Relaxed crystal structures

YCuSe2 (P3m1), relaxed in r2SCAN:
{"group": "P3m1", "cell": {"a": 4.08, "c": 6.404}, "sites": [["Y", "1a", 0, 0, 0], ["Se", "1b", "1/3", "2/3", 0.2372], ["Se", "1c", "2/3", "1/3", 0.7263], ["Cu", "1b", "1/3", "2/3", 0.6157]]}

Y2CSe (R-3m), relaxed in r2SCAN:
{"group": "R-3m", "cell": {"a": 3.77, "c": 19.702}, "sites": [["C", "3a", 0, 0, 0], ["Se", "3b", 0, 0, 0.5], ["Y", "6c", 0, 0, 0.2658]]}

Y4CO2Se2 (R-3m), relaxed in r2SCAN:
{"group": "R-3m", "cell": {"a": 3.803, "c": 40.16}, "sites": [["C", "3a", 0, 0, 0], ["Y", "6c", 0, 0, 0.3003], ["Se", "6c", 0, 0, 0.4148], ["Y", "6c", 0, 0, 0.1311], ["O", "6c", 0, 0, 0.188]]}

Y3CHSe2 (P63/mmc), relaxed in r2SCAN:
{"group": "P6_3/mmc", "cell": {"a": 3.8, "c": 20.954}, "sites": [["C", "2a", 0, 0, 0], ["Y", "4f", "1/3", "2/3", 0.0633], ["Se", "4f", "1/3", "2/3", 0.6563], ["Y", "2b", 0, 0, 0.25], ["H", "2c", "1/3", "2/3", 0.25]]}

Y3CHSe2 (P63/mmc), relaxed in r2SCAN:
{"group": "P6_3/mmc", "cell": {"a": 3.794, "c": 42.05}, "sites": [["Se", "2a", 0, 0, 0], ["Y", "4f", "1/3", "2/3", 0.0463], ["C", "4f", "1/3", "2/3", 0.5779], ["Y", "4e", 0, 0, 0.1093], ["Se", "4f", "1/3", "2/3", 0.1562], ["Y", "4e", 0, 0, 0.2032], ["H", "4f", "1/3", "2/3", 0.7031], ["Se", "2c", "1/3", "2/3", 0.25]]}

Y3CHSe2 (R3m), relaxed in r2SCAN:
{"group": "R3m", "cell": {"a": 3.795, "c": 31.533}, "sites": [["C", "3a", 0, 0, 0], ["Y", "3a", 0, 0, 0.7086], ["Se", "3a", 0, 0, 0.4377], ["Y", "3a", 0, 0, 0.8339], ["H", "3a", 0, 0, 0.1662], ["Se", "3a", 0, 0, 0.5627], ["Y", "3a", 0, 0, 0.2912]]}
